Monoclinic Ba2CPNBr2 from first principles

Ba2CPNBr2 was built from Ba2CN2Br2 (C2/m; itself a constructed crystal) by replacing 50% of the N by P in an ordered pattern.

Method
We optimised the atoms and lattice with plane-wave r2SCAN in VASP, keeping the symmetry. We then ran the hybrid HSE06 (Quantum ESPRESSO) on the result. For comparison we relaxed it with PBEsol (VASP).

Computing times, on virtual CPUs of a shared Intel Xeon server
Method | k-points | One run
r2SCAN (VASP) | 6×6×3 | not given
r2SCAN (GPAW) | 6×6×3 | 9.8 min on 8 CPUs
PBEsol (VASP) | 6×6×3 | not given
GLLB-SC (GPAW) | 6×6×3 | 4.5 min on 2 CPUs
HSE06 (Quantum ESPRESSO) | 3×3×2 | not given
r2SCAN50 (VASP) | 3×3×2 | not given
One run is the wall time to compute the 7-atom cell from scratch, at fixed geometry with those k-points, plus any analysis of its bands, orbitals and charges, which differs between methods. Semilocal runs correct the energies, forces and stresses of r2SCAN50 (VASP) for a coarse k-mesh, and a single run's time leaves them out.

The cell's proportions changed by 24% as it relaxed. The HSE06 k-mesh misses a band edge, which was reached by a step of 0.16 eV along the r2SCAN bands. The formation energy's elemental references include the Br2 molecule, diamond-cubic C and orthorhombic P.

Structure
The crystal is monoclinic (Cm). Its primitive cell in extended XYZ format, in Å:
7
Lattice="4.8378 -2.5597 -0.2382 4.8378 2.5597 -0.2382 -1.1363 0 8.7216" pbc="T T T"
C 9.407 0 -0.245
P -0.134 0 7.864
N 8.439 0 0.478
Br 2.877 0 5.237
Br 5.824 0 2.824
Ba 2.751 0 1.876
Ba 6.131 0 6.227

Stability
At 0 K, PBEsol finds no imaginary vibration at the zone centre.

Properties
Band gap (eV): r2SCAN gives 3.13, HSE06 gives 3.67, PBEsol gives 2.75
Formation energy (eV/atom): r2SCAN gives −1.536, PBEsol gives −1.322
Volume per atom (Å³): r2SCAN gives 30.66, PBEsol gives 29.27
Mean static permittivity: PBEsol gives 9.3

In r2SCAN the gap is indirect; the valence edge is mainly P p and N p. r2SCAN50 typically makes a semiconductor's gap 2.2 eV too wide. The hybrid r2SCAN50 in the program VASP disagrees on the band gap, giving 6.01 eV. GLLB-SC in the program GPAW disagrees on the band gap, giving 4.93 eV.